Relaxed structures from a DFT study of these cases:
- an O vacancy near the interface of amorphous Al2O3 on amorphous In3GaZn2O8
- an O vacancy with 2 N in place of 2 O beside it near the interface of amorphous Al2O3 on amorphous In3GaZn2O8

They can include metastable forms and reference structures, such as a clean host or a free molecule. Learned potentials proposed many of the starting structures, and made any amorphous part.

A periodic cell (Al52Ga10In30N2O155Zn20, charge +2), relaxed in r2SCAN:
269
Lattice="11 0 0 0 11 0 0 0 26.1985" pbc="T T T"
O 0.379 10.117 0.203
In 8.302 3.488 0.328
O 7.537 9.44 0.262
In 2.537 3.756 0.593
O 5.578 7.093 0.599
Zn 6.912 0.197 0.845
Zn 3.574 0.376 0.772
O 9.259 5.174 0.989
Ga 5.738 5.21 1.052
In 3.51 7.443 1.101
In 9.405 9.155 1.118
O 5.967 3.171 1.166
O 1.366 7.762 1.196
O 3.855 5.204 1.418
In 0.109 6.066 1.429
Zn 0.042 2.51 1.582
O 9.182 2.259 1.73
O 3.284 9.704 1.725
O 3.296 2.079 1.902
Zn 1.346 9.751 1.95
O 1.036 4.034 2.289
O 9.415 7.509 2.427
O 5.845 0.116 2.474
O 0.852 0.85 2.548
O 8.829 10.572 2.58
Zn 8.449 5.735 2.663
In 5.312 2.136 2.821
O 6.524 5.615 2.773
O 4.006 7.277 3.167
Ga 2.328 1.59 3.436
Zn 4.106 5.194 3.398
Ga 10.316 0.181 3.478
Zn 8.862 2.786 3.53
In 4.322 9.528 3.526
O 0.563 6.569 3.645
O 0.2 9.495 3.596
O 7.154 2.015 3.952
O 9.427 4.561 4.029
Ga 10.166 7.778 4.119
O 3.59 0.465 4.249
Zn 2.337 7.163 4.232
In 7.27 10.745 4.167
O 4.682 3.548 4.251
In 0.624 4.492 4.328
O 6.143 8.983 4.289
In 6.376 6.921 4.54
O 10.023 1.549 4.636
O 2.642 5.34 4.829
O 1.757 2.618 4.856
O 8.505 7.179 5.035
O 2.968 8.775 5.147
Zn 1.182 9.517 5.288
O 8.818 10.22 5.601
In 6.349 2.924 5.651
O 6.825 5.029 5.706
O 10.824 8.174 5.897
Zn 4.323 0.578 6.019
O 6.389 0.601 6.035
In 3.182 3.859 6.079
In 8.933 5.096 6.051
O 5.183 7.002 6.305
Zn 1.174 1.576 6.427
O 0.073 4.867 6.359
In 9.093 1.094 6.492
O 4.555 2.421 6.672
O 8.176 3.034 6.819
In 8.831 8.479 6.825
O 1.372 10.671 6.766
Zn 0.385 6.634 7.028
In 3.874 8.355 7.043
Zn 5.835 5.516 7.32
O 10.68 1.69 7.596
O 4.307 10.404 7.607
O 2.101 2.887 7.652
O 9.347 6.535 7.659
O 1.779 7.862 7.809
O 7.142 8.905 7.996
O 4.177 4.757 8.136
Ga 0.889 9.569 8.117
In 6.397 10.918 8.056
O 8.307 0.684 8.48
In 3.944 2.651 8.716
O 10.143 9.325 8.763
In 7.783 2.874 8.916
In 0.347 3.054 8.928
O 5.9 1.849 9.048
O 6.851 4.909 8.959
O 4.315 8.134 9.199
Zn 8.669 5.7 9.252
O 9.542 3.977 9.704
Zn 2.363 7.647 9.715
In 6.521 8.24 9.83
O 1.744 9.815 9.756
In 3.844 10.232 9.759
In 4.894 5.26 10.048
O 3.204 1.224 10.071
In 9.263 0.213 10.249
O 1.821 3.694 10.293
Ga 10.133 8.22 10.281
O 5.934 10.247 10.281
O 0.543 7.079 10.427
O 8.507 7.33 10.394
O 10.798 1.554 10.486
Zn 1.402 0.522 10.667
O 4.58 3.399 10.919
O 7.972 1.86 10.953
O 3.196 6.335 10.994
Zn 5.992 1.942 11.056
O 6.027 6.631 11.133
In 1.319 5.394 11.337
Ga 2.938 2.739 11.556
O 9.937 9.594 11.584
In 9.43 3.074 11.88
O 3.516 9.479 11.941
Zn 7.887 6.496 12.109
In 4.476 7.557 12.227
Zn 5.344 10.427 12.32
O 2.002 1.347 12.351
O 8.009 4.611 12.461
O 10.924 4.399 12.552
O 5.203 1.266 12.699
O 6.094 8.757 12.744
O 2.573 4.164 12.901
O 9.956 1.431 13.272
Ga 9.904 8.934 13.365
O 8.545 7.687 13.496
In 2.333 9.217 13.646
Ga 0.741 1.216 13.651
Al 1.047 4.086 13.85
O 0.505 8.071 13.844
Al 7.264 4.322 14.011
Zn 3.662 5.268 14.011
O 3.385 7.31 13.961
O 5.585 4.962 14.13
Ga 6 1.507 14.32
N 7.529 2.57 14.456
In 7.039 8.723 14.564
O 1.214 10.719 14.552
O 0.961 2.65 14.76
O 9.343 9.964 14.842
O 6.381 10.689 14.835
O 1.181 5.404 14.927
In 9.018 1.205 15.215
Al 0.61 7.019 15.311
N 7.598 5.527 15.412
O 3.098 9.333 15.637
O 5.641 7.53 15.845
Al 5.658 5.595 15.886
O 3.861 5.767 15.944
Al 3.603 7.605 15.967
O 5.213 1.586 16.058
O 10.099 7.356 16.154
Al 1.833 10.444 16.279
O 2.859 3.482 16.388
Al 9.702 9.124 16.392
O 1.885 7.112 16.504
Al 6.149 0.122 16.563
Al 1.196 2.585 16.567
Al 2.193 5.18 16.607
Al 8.527 6.606 16.614
O 7.986 8.424 16.644
O 10.317 2.034 16.676
O 7.897 0.316 16.906
O 2.013 1.063 16.894
Al 4.41 2.903 16.993
O 0.264 9.764 16.981
O 5.666 4.221 17.129
O 0.518 4.207 17.192
O 8.863 5.017 17.32
O 5.43 9.761 17.371
Al 9.781 3.503 17.513
Al 6.344 8.154 17.504
O 7.974 2.837 17.881
O 6.959 6.429 17.907
O 4 7.715 17.909
Al 7.21 4.438 18.04
O 2.576 10.181 18.201
Al 7.92 1.2 18.441
O 2.479 5.277 18.397
Al 4.077 9.38 18.434
O 4.145 2.037 18.493
Al 2.496 1.083 18.741
Al 0.821 9.582 18.707
O 1.368 2.507 18.849
Al 2.702 6.921 18.882
O 6.397 0.544 19.116
Al 1.092 4.338 19.078
O 1.332 7.97 19.207
O 6.743 8.505 19.243
O 10.099 3.429 19.306
O 10.129 9.047 19.284
O 9.312 0.843 19.454
O 10.969 5.696 19.468
O 0.78 0.16 19.611
Al 10.861 1.812 19.632
Al 7.233 6.806 19.718
O 7.487 4.733 19.824
Al 10.674 7.397 19.949
Al 5.026 1.511 19.967
Al 9.396 4.996 20.086
O 8.922 6.795 20.099
O 4.504 9.342 20.187
Al 6.351 9.936 20.337
Al 9.473 10.294 20.314
O 3.341 0.812 20.409
O 3.428 6.753 20.501
O 5.915 6.363 20.837
O 5.903 2.808 20.928
O 1.816 4.284 20.879
O 7.951 10.151 21.092
O 0.417 1.871 21.344
Al 6.09 4.617 21.293
Al 4.803 7.723 21.295
O 5.563 0.339 21.402
Al 0.929 0.156 21.529
Al 3.76 10.429 21.538
Al 2.935 5.472 21.595
O 2.048 9.792 21.588
O 0.148 7.383 21.659
O 9.762 4.65 21.776
O 10.392 10.356 21.79
O 6.162 8.731 21.964
Al 1.385 3.077 22.1
O 4.349 4.539 22.163
Al 6.431 1.676 22.271
Al 1.698 8.125 22.419
Al 0.162 5.737 22.601
O 3.631 8.267 22.582
O 8.123 2.125 22.695
Al 7.556 9.471 22.682
O 7.146 4.762 22.801
O 1.945 6.293 22.793
Al 8.698 3.85 22.933
O 2.783 2.371 22.971
O 0.708 4.053 23.335
O 3.959 10.88 23.34
O 1.001 0.389 23.476
Al 4.129 3.39 23.506
O 8.985 8.828 23.509
Al 10.452 9.947 23.49
O 7.027 10.963 23.638
O 5.57 2.354 23.68
Al 2.637 0.861 23.907
O 0.745 8.762 23.894
O 10.146 5.926 24.033
O 5.015 6.381 24.033
Al 8.354 1.208 24.249
Al 6.554 5.691 24.225
Al 4.132 7.836 24.208
Al 5.379 10.724 24.397
Al 9.3 7.343 24.513
O 9.795 0.265 24.594
O 9.277 3.471 24.57
O 7.58 7.029 24.845
O 5.381 9.017 24.819
Al 10.967 4.091 24.921
O 3.999 3.384 25.282
Al 0.483 0.699 25.372
O 2.818 8.018 25.356
O 2.309 0.759 25.59
Al 5.668 2.574 25.603
O 6.566 4.528 25.561
O 7.433 1.731 25.668
Al 1.026 8.423 25.662
O 5.164 0.73 25.845
O 0.36 2.45 25.823
Al 6.562 8.143 25.824
O 10.253 7.828 25.904
O 1.045 5.033 25.987

A periodic cell (Al52Ga10In30N2O155Zn20, charge +2), relaxed in r2SCAN:
269
Lattice="11 0 0 0 11 0 0 0 26.1985" pbc="T T T"
O 0.355 10.119 0.207
In 8.291 3.496 0.324
O 7.531 9.443 0.268
In 2.519 3.755 0.597
O 5.57 7.096 0.614
Zn 6.911 0.206 0.835
Zn 3.564 0.376 0.771
O 9.252 5.175 0.987
Ga 5.727 5.212 1.058
In 3.5 7.44 1.108
In 9.409 9.168 1.097
O 5.953 3.176 1.172
O 1.36 7.772 1.206
O 3.842 5.204 1.42
In 0.099 6.075 1.412
Zn 0.034 2.499 1.58
O 9.174 2.254 1.71
O 3.282 9.7 1.72
O 3.291 2.077 1.901
Zn 1.345 9.76 1.946
O 1.035 4.016 2.285
O 9.423 7.512 2.398
O 5.84 0.112 2.466
O 0.846 0.836 2.543
O 8.829 10.579 2.56
Zn 8.446 5.745 2.66
In 5.303 2.13 2.818
O 6.524 5.611 2.772
O 4.012 7.27 3.173
Ga 2.318 1.584 3.427
Zn 4.091 5.185 3.396
Ga 10.307 0.168 3.484
Zn 8.86 2.796 3.503
In 4.324 9.527 3.514
O 0.57 6.551 3.626
O 0.202 9.488 3.592
O 7.159 2.02 3.93
O 9.435 4.56 4.018
Ga 10.184 7.769 4.08
In 7.268 10.737 4.131
O 3.58 0.457 4.236
Zn 2.336 7.156 4.226
O 4.681 3.547 4.251
In 0.627 4.477 4.322
O 6.141 8.973 4.284
In 6.358 6.912 4.53
O 10.052 1.579 4.603
O 2.635 5.333 4.832
O 1.766 2.613 4.855
O 8.512 7.16 4.986
O 2.957 8.778 5.128
Zn 1.174 9.518 5.29
O 8.87 10.233 5.514
In 6.353 2.911 5.634
O 6.829 5.023 5.687
O 10.834 8.15 5.867
Zn 4.306 0.554 6.006
O 6.376 0.583 5.976
In 8.936 5.087 6.034
In 3.197 3.852 6.076
O 5.151 6.972 6.296
In 9.116 1.106 6.434
Zn 1.186 1.571 6.419
O 0.078 4.845 6.362
O 4.561 2.394 6.653
In 8.855 8.468 6.726
O 8.185 3.031 6.794
O 1.388 10.669 6.77
Zn 0.385 6.621 7.015
In 3.875 8.374 7.011
Zn 5.84 5.489 7.296
O 10.684 1.687 7.588
O 2.119 2.867 7.646
O 9.353 6.532 7.636
O 4.294 10.396 7.608
O 1.784 7.86 7.783
O 7.117 8.862 7.771
In 6.403 10.89 7.981
O 4.192 4.713 8.101
Ga 0.966 9.583 8.148
O 8.32 0.64 8.368
In 3.965 2.59 8.695
O 10.207 9.366 8.785
In 7.818 2.834 8.894
In 0.37 3.059 8.9
O 6.882 4.87 8.927
O 5.932 1.812 9.001
Zn 8.697 5.678 9.235
O 4.315 8.117 9.179
In 6.476 8.174 9.569
O 9.556 3.951 9.727
Zn 2.366 7.591 9.66
O 1.833 9.753 9.801
In 3.954 10.217 9.864
In 4.909 5.171 10.015
In 9.321 0.119 10.09
O 3.227 1.183 10.063
O 6.063 10.186 10.127
O 1.827 3.67 10.287
O 8.504 7.401 10.254
Ga 10.184 8.209 10.275
O 10.842 1.488 10.443
O 0.54 7.009 10.374
Zn 1.454 0.477 10.689
O 8.051 1.751 10.86
O 4.615 3.318 10.869
O 3.204 6.296 10.925
Zn 6.04 1.682 10.967
O 6.048 6.591 11.011
In 1.328 5.362 11.348
Ga 2.97 2.739 11.543
O 10 9.585 11.56
In 9.616 2.795 11.844
Zn 7.683 7.261 12.004
In 4.475 7.538 12.108
O 3.704 9.536 12.054
O 2.038 1.351 12.352
O 10.918 4.32 12.537
O 5.316 1.212 12.672
O 6.241 8.526 12.687
O 2.604 4.167 12.88
Zn 5.502 10.331 12.914
O 8.11 3.529 13.25
O 10.05 1.261 13.294
Ga 10.01 9.027 13.377
O 8.742 7.703 13.473
Ga 0.838 1.168 13.702
In 2.441 9.161 13.685
Al 1.083 4.048 13.825
O 0.604 8.068 13.784
O 3.532 7.234 13.924
O 5.409 4.057 14.008
Ga 5.784 2.19 14.128
Zn 3.785 5.172 14.116
Al 7.1 4.461 14.376
N 7.657 2.652 14.487
In 7.008 8.259 14.641
O 1.292 10.664 14.564
O 6.299 10.27 14.725
O 0.99 2.633 14.771
O 1.25 5.372 14.888
O 9.467 9.96 14.906
In 9.073 1.138 15.218
Al 0.665 6.983 15.219
N 7.233 5.987 15.266
O 3.141 9.333 15.673
O 5.217 1.623 15.842
O 3.968 5.797 16.012
O 10.125 7.265 16.018
Al 3.623 7.643 16.086
O 5.511 7.744 16.108
Al 6.061 0.064 16.257
Al 1.855 10.423 16.308
O 2.883 3.506 16.392
O 1.899 7.097 16.45
Al 9.772 9.022 16.389
Al 5.702 5.893 16.463
Al 8.557 6.501 16.463
Al 1.2 2.597 16.595
Al 2.207 5.196 16.619
O 10.324 2.052 16.686
O 7.749 0.374 16.777
O 8.09 8.346 16.759
O 2.025 1.063 16.869
Al 4.443 2.884 16.939
O 0.302 9.7 16.999
O 0.516 4.24 17.18
O 5.716 4.176 17.184
O 8.817 5.05 17.417
Al 9.773 3.532 17.517
O 5.445 9.917 17.465
Al 6.447 8.348 17.583
O 8.006 2.804 17.902
O 6.702 6.422 17.962
O 3.894 7.77 17.999
Al 7.235 4.359 18.13
O 2.569 10.202 18.216
Al 7.881 1.145 18.381
O 4.202 1.973 18.419
O 2.469 5.305 18.41
Al 4.082 9.429 18.479
Al 2.514 1.087 18.718
Al 0.814 9.587 18.737
O 1.376 2.514 18.804
Al 2.668 6.935 18.967
Al 1.084 4.349 19.091
O 6.462 0.554 19.252
O 10.12 3.44 19.306
O 1.302 7.98 19.252
O 6.781 8.546 19.311
O 10.114 9.056 19.303
O 9.311 0.808 19.378
O 10.984 5.709 19.516
O 0.781 0.172 19.609
Al 10.853 1.803 19.596
Al 7.187 6.8 19.735
O 7.468 4.731 19.873
Al 5.045 1.516 19.957
Al 10.643 7.409 19.971
Al 9.397 5.008 20.078
O 8.892 6.791 20.062
O 4.511 9.362 20.23
Al 9.446 10.304 20.322
O 3.352 0.842 20.385
Al 6.355 9.981 20.402
O 3.417 6.757 20.557
O 5.866 2.831 20.938
O 1.834 4.271 20.88
O 5.898 6.381 20.882
O 7.953 10.181 21.158
O 0.405 1.882 21.318
Al 6.065 4.632 21.327
Al 4.79 7.746 21.341
Al 0.915 0.171 21.523
O 5.528 0.359 21.461
Al 2.918 5.47 21.633
O 2.05 9.82 21.593
Al 3.756 10.475 21.55
O 0.108 7.407 21.686
O 9.741 4.665 21.775
O 10.388 10.364 21.788
O 6.152 8.749 22.014
Al 1.371 3.075 22.097
O 4.334 4.55 22.202
Al 6.41 1.705 22.276
Al 1.683 8.138 22.43
Al 0.133 5.747 22.602
O 3.602 8.271 22.613
O 8.104 2.134 22.695
Al 7.552 9.479 22.73
O 7.132 4.768 22.822
O 1.907 6.299 22.802
Al 8.685 3.858 22.934
O 2.766 2.367 22.977
O 0.688 4.053 23.327
O 3.934 10.881 23.365
O 0.975 0.408 23.478
Al 4.109 3.384 23.522
O 8.99 8.831 23.532
Al 10.447 9.961 23.491
O 5.557 2.364 23.695
O 7.023 10.964 23.681
Al 2.612 0.862 23.92
O 0.746 8.784 23.904
O 10.119 5.911 24.042
O 5.007 6.399 24.051
Al 6.542 5.702 24.24
Al 4.12 7.85 24.23
Al 8.341 1.224 24.254
Al 5.366 10.733 24.408
Al 9.292 7.34 24.522
O 9.778 0.275 24.601
O 9.266 3.457 24.567
O 5.362 9.029 24.848
Al 10.953 4.096 24.916
O 7.571 7.038 24.857
O 3.981 3.382 25.295
Al 0.46 0.706 25.376
O 2.804 8.015 25.37
O 2.284 0.751 25.601
Al 5.654 2.579 25.613
O 6.553 4.537 25.571
O 7.418 1.742 25.675
Al 1.021 8.428 25.667
O 0.355 2.458 25.821
Al 6.549 8.148 25.838
O 5.151 0.74 25.855
O 10.26 7.814 25.905
O 1.035 5.038 25.982

A periodic cell (Al52Ga10In30N2O155Zn20, charge +2), relaxed in r2SCAN:
269
Lattice="11 0 0 0 11 0 0 0 26.1985" pbc="T T T"
O 0.36 10.107 0.206
O 7.531 9.453 0.277
In 8.255 3.503 0.387
In 2.533 3.776 0.611
O 5.547 7.117 0.59
Zn 6.921 0.221 0.85
Zn 3.562 0.397 0.799
O 9.241 5.194 0.963
Ga 5.725 5.24 1.057
In 3.492 7.467 1.105
In 9.403 9.156 1.119
O 5.97 3.195 1.179
O 1.353 7.758 1.175
O 3.846 5.225 1.422
In 0.106 6.059 1.42
Zn 0.044 2.505 1.593
O 3.28 9.708 1.73
O 9.183 2.277 1.751
O 3.289 2.101 1.917
Zn 1.346 9.755 1.956
O 1.028 4.053 2.277
O 9.447 7.511 2.42
O 5.846 0.14 2.471
O 0.854 0.863 2.551
O 8.849 10.58 2.584
Zn 8.462 5.752 2.667
In 5.315 2.151 2.836
O 6.536 5.646 2.754
O 4.001 7.293 3.166
Zn 4.114 5.213 3.407
Ga 10.331 0.176 3.499
Ga 2.323 1.605 3.46
In 4.323 9.534 3.54
Zn 8.882 2.799 3.562
O 0.594 6.585 3.639
O 0.232 9.504 3.611
O 7.172 2.029 3.954
O 9.453 4.581 4.014
Ga 10.196 7.788 4.12
O 3.576 0.466 4.247
O 4.702 3.571 4.25
O 6.167 8.982 4.24
In 7.273 10.761 4.165
In 0.652 4.514 4.331
Zn 2.357 7.185 4.27
In 6.393 6.935 4.54
O 10.08 1.568 4.647
O 2.664 5.356 4.836
O 1.764 2.64 4.884
O 8.524 7.197 5.022
O 3.002 8.788 5.181
Zn 1.211 9.521 5.328
O 8.842 10.242 5.58
In 6.352 2.915 5.662
O 6.848 5.036 5.683
O 10.84 8.195 5.893
Zn 4.284 0.571 6.034
O 6.336 0.573 5.987
In 8.959 5.122 6.04
In 3.199 3.904 6.122
O 0.099 4.91 6.344
O 5.208 7.042 6.314
In 9.182 1.104 6.493
Zn 1.193 1.615 6.488
O 4.535 2.419 6.653
O 8.234 3.034 6.76
In 8.842 8.503 6.819
O 1.412 10.709 6.779
Zn 0.409 6.679 7.043
In 3.928 8.4 7.103
Zn 5.876 5.55 7.3
O 9.39 6.574 7.636
O 4.287 10.433 7.65
O 2.109 2.924 7.686
O 10.723 1.611 7.758
O 1.822 7.927 7.827
O 7.179 8.879 8.04
In 6.405 10.887 8.007
O 4.229 4.752 8.101
Ga 0.998 9.661 8.197
O 8.318 0.66 8.378
In 3.969 2.632 8.726
In 7.805 2.883 8.848
O 10.233 9.421 8.816
O 5.93 1.851 8.939
O 6.94 4.896 8.877
In 0.422 3.034 9.037
Zn 8.708 5.755 9.226
O 4.369 8.219 9.306
O 9.601 4.022 9.666
Zn 2.438 7.653 9.706
O 1.808 9.858 9.866
In 3.93 10.278 9.908
In 5.018 5.186 10.013
In 6.641 8.373 9.989
In 9.431 0.265 10.068
O 3.193 1.247 10.127
O 6.036 10.411 10.217
O 1.909 3.691 10.341
Ga 10.25 8.29 10.336
O 0.635 7.111 10.437
O 8.624 7.391 10.371
O 10.884 1.592 10.697
O 8.066 1.872 10.776
Zn 1.466 0.512 10.933
Zn 6.091 1.582 10.921
O 4.693 3.335 10.859
O 3.273 6.281 10.928
O 6.136 6.563 11.038
In 1.402 5.413 11.35
Ga 3.08 2.756 11.576
O 10.093 9.7 11.589
In 9.363 3.219 11.77
Zn 8.044 6.54 12.065
In 4.552 7.527 12.077
O 3.674 9.506 12.052
O 2.314 1.349 12.55
O 10.933 4.442 12.483
O 7.991 4.689 12.475
O 6.272 8.633 12.499
O 5.407 1.231 12.694
O 2.61 4.11 12.936
Zn 5.509 10.357 12.899
O 8.741 7.748 13.395
Ga 10.042 9.031 13.357
O 8.859 2.026 13.523
In 2.372 8.972 13.56
O 0.558 7.901 13.732
Al 1.019 4.007 13.77
O 3.587 7.145 13.89
O 5.512 4.001 14.034
Al 7.266 4.471 14.054
Zn 3.876 5.08 14.06
Ga 1.681 1.157 14.218
Ga 5.942 2.164 14.156
O 1.096 10.44 14.331
N 7.809 2.65 14.49
In 6.974 8.162 14.465
O 0.68 2.603 14.699
O 6.329 10.191 14.712
O 1.217 5.271 14.904
O 9.469 9.978 14.892
N 7.253 5.91 15.187
Al 0.625 6.881 15.197
In 9.111 1.064 15.387
O 3.087 9.241 15.56
O 5.252 1.565 15.85
O 3.963 5.704 15.976
O 10.107 7.221 16.008
Al 3.625 7.563 15.985
O 5.498 7.662 16.03
O 2.044 0.996 16.109
Al 1.784 10.263 16.173
Al 6.086 10.999 16.226
Al 9.713 8.966 16.342
O 2.854 3.405 16.372
Al 5.724 5.78 16.351
Al 8.523 6.452 16.414
O 1.893 7.035 16.394
Al 1.174 2.535 16.593
Al 2.218 5.132 16.558
O 8.064 8.291 16.726
O 7.757 0.283 16.839
O 10.355 1.942 16.818
Al 4.434 2.792 16.942
O 0.255 9.675 16.969
O 5.692 4.09 17.193
O 0.493 4.183 17.165
O 8.813 5.011 17.406
O 5.424 9.867 17.41
Al 9.762 3.495 17.512
Al 6.408 8.283 17.506
O 8.029 2.762 17.924
O 6.682 6.348 17.904
O 3.836 7.783 17.923
Al 7.22 4.321 18.102
O 2.552 10.352 18.069
Al 7.866 1.106 18.409
O 2.446 5.264 18.359
Al 4.033 9.44 18.391
O 4.146 1.878 18.451
O 1.388 2.331 18.583
Al 0.762 9.58 18.703
Al 2.542 1.017 18.948
Al 2.643 6.911 18.891
Al 1.042 4.332 19.031
O 6.435 0.517 19.242
O 1.301 7.992 19.199
O 10.209 3.418 19.29
O 6.726 8.49 19.253
O 10.101 9.055 19.305
O 9.311 0.775 19.394
Al 10.854 1.739 19.538
O 10.982 5.711 19.483
O 0.815 0.123 19.624
Al 7.162 6.76 19.674
O 7.473 4.689 19.85
Al 10.622 7.401 19.943
Al 5.056 1.472 20.008
Al 9.386 5.002 20.033
O 8.872 6.775 20.002
O 4.452 9.359 20.161
Al 9.424 10.276 20.345
Al 6.321 9.925 20.355
O 3.338 0.833 20.523
O 3.391 6.729 20.492
O 1.836 4.2 20.803
O 5.88 6.337 20.834
O 5.874 2.781 20.965
O 7.918 10.132 21.127
O 0.447 1.862 21.249
Al 6.063 4.594 21.314
Al 4.768 7.702 21.278
O 5.522 0.301 21.454
Al 0.905 0.154 21.575
Al 2.896 5.434 21.562
O 2.016 9.786 21.598
Al 3.753 10.377 21.608
O 9.73 4.665 21.728
O 0.065 7.406 21.663
O 10.356 10.379 21.809
O 6.112 8.725 21.96
Al 1.364 3.06 22.08
O 4.319 4.539 22.166
Al 6.433 1.621 22.324
Al 1.643 8.122 22.408
Al 0.083 5.737 22.582
O 3.597 8.277 22.564
O 8.117 2.159 22.659
O 1.873 6.269 22.73
Al 7.485 9.495 22.719
O 7.122 4.782 22.814
Al 8.681 3.89 22.915
O 2.758 2.398 22.992
O 0.636 4.031 23.296
O 3.928 10.877 23.388
O 0.995 0.433 23.466
Al 4.117 3.4 23.517
O 8.922 8.828 23.528
Al 10.375 9.933 23.503
O 6.994 0.03 23.625
O 5.555 2.366 23.699
Al 2.625 0.89 23.93
O 0.703 8.774 23.885
O 10.023 5.874 23.998
O 4.982 6.404 24.014
Al 6.517 5.711 24.232
Al 4.124 7.873 24.199
Al 8.449 1.396 24.276
Al 5.373 10.766 24.422
O 9.248 3.348 24.545
Al 9.253 7.328 24.519
O 9.785 0.283 24.595
O 5.389 9.044 24.805
Al 10.951 4.014 24.916
O 7.54 7.038 24.865
O 3.982 3.397 25.294
O 2.802 8.042 25.337
Al 0.472 0.68 25.377
O 2.289 0.752 25.608
Al 5.656 2.593 25.616
O 6.542 4.545 25.561
O 7.424 1.754 25.686
Al 1.008 8.428 25.654
O 0.333 2.424 25.824
Al 6.545 8.168 25.838
O 5.149 0.757 25.871
O 10.238 7.818 25.882
O 1.012 5.005 25.954
